Relaxed structures from a DFT study of gaseous AlF3(py); name: trifluoro(pyridine)aluminium

They can include metastable forms and fragments. An ion may have rearranged or come apart. Learned potentials proposed many of the starting structures.

The neutral form of AlF3(py) (1 Al, 5 C, 3 F, 5 H and 1 N atoms, singlet), relaxed in ωB97X-D3(BJ):
15
pbc="F F F"
Al -1.086 2.289 0.04
F 0.098 3.266 -0.601
F -1.358 2.491 1.673
F -2.407 2.047 -0.948
C 0.443 0.072 1.077
C 1.078 -1.163 1.082
C 0.969 -1.977 -0.046
C 0.221 -1.533 -1.137
C -0.385 -0.285 -1.065
N -0.266 0.494 0.02
H 0.477 0.754 1.93
H 1.646 -1.478 1.96
H 1.46 -2.954 -0.073
H 0.105 -2.143 -2.035
H -0.994 0.12 -1.878

The cation of AlF3(py) (1 Al, 5 C, 3 F, 5 H and 1 N atoms, charge +1, doublet), relaxed in ωB97X-D3(BJ):
15
pbc="F F F"
Al 0.52 2.289 1.298
F 1.613 1.578 2.317
F 0.99 3.072 -0.083
F -1.006 2.548 1.863
C 0.203 -0.652 0.924
C -0.084 -1.91 0.261
C -0.448 -1.912 -1.082
C -0.513 -0.682 -1.73
C -0.21 0.532 -0.998
N 0.122 0.514 0.29
H 0.514 -0.615 1.976
H -0.007 -2.836 0.84
H -0.673 -2.843 -1.608
H -0.789 -0.6 -2.787
H -0.231 1.517 -1.481

The anion of AlF3(py) (1 Al, 5 C, 3 F, 5 H and 1 N atoms, charge -1, doublet), relaxed in ωB97X-D3(BJ):
15
pbc="F F F"
Al 0.47 2.105 1.195
F 1.554 1.749 2.444
F 1.098 3.205 0.073
F -0.96 2.729 1.849
C 0.224 -0.735 0.911
C -0.065 -1.915 0.281
C -0.469 -1.934 -1.09
C -0.535 -0.663 -1.738
C -0.235 0.488 -1.061
N 0.148 0.503 0.278
H 0.544 -0.703 1.956
H 0.023 -2.846 0.851
H -0.704 -2.864 -1.611
H -0.822 -0.587 -2.792
H -0.271 1.467 -1.546

The neutral form of AlF2(py) (1 Al, 5 C, 2 F, 5 H and 1 N atoms, doublet), relaxed in ωB97X-D3(BJ):
14
pbc="F F F"
Al -0.772 -2.309 1.386
F -0.602 -1.649 2.927
F 0.499 -3.266 0.831
C 0.267 -0.748 -0.867
C 0.599 0.371 -1.621
C 0.344 1.636 -1.089
C -0.225 1.737 0.181
C -0.528 0.569 0.871
N -0.29 -0.641 0.347
H 0.453 -1.767 -1.216
H 1.053 0.248 -2.606
H 0.593 2.536 -1.657
H -0.43 2.707 0.638
H -0.962 0.574 1.874

The cation of AlF2(py) (1 Al, 5 C, 2 F, 5 H and 1 N atoms, charge +1, singlet), relaxed in ωB97X-D3(BJ):
14
pbc="F F F"
Al -0.346 -2.139 1.475
F -0.965 -1.799 2.934
F 0.095 -3.502 0.717
C 0.411 -0.731 -0.83
C 0.599 0.379 -1.634
C 0.262 1.64 -1.133
C -0.254 1.755 0.162
C -0.42 0.609 0.919
N -0.091 -0.611 0.425
H 0.654 -1.743 -1.163
H 1.004 0.255 -2.64
H 0.399 2.532 -1.751
H -0.528 2.724 0.583
H -0.821 0.632 1.936

The anion of AlF2(py) (1 Al, 5 C, 2 F, 5 H and 1 N atoms, charge -1, singlet), relaxed in ωB97X-D3(BJ):
14
pbc="F F F"
Al -0.762 -2.225 1.332
F -0.685 -1.804 2.983
F 0.386 -3.415 0.917
C 0.35 -0.732 -0.868
C 0.598 0.376 -1.634
C 0.293 1.684 -1.15
C -0.247 1.748 0.17
C -0.474 0.607 0.894
N -0.21 -0.668 0.404
H 0.585 -1.74 -1.221
H 1.046 0.236 -2.623
H 0.479 2.581 -1.745
H -0.481 2.713 0.632
H -0.877 0.639 1.909
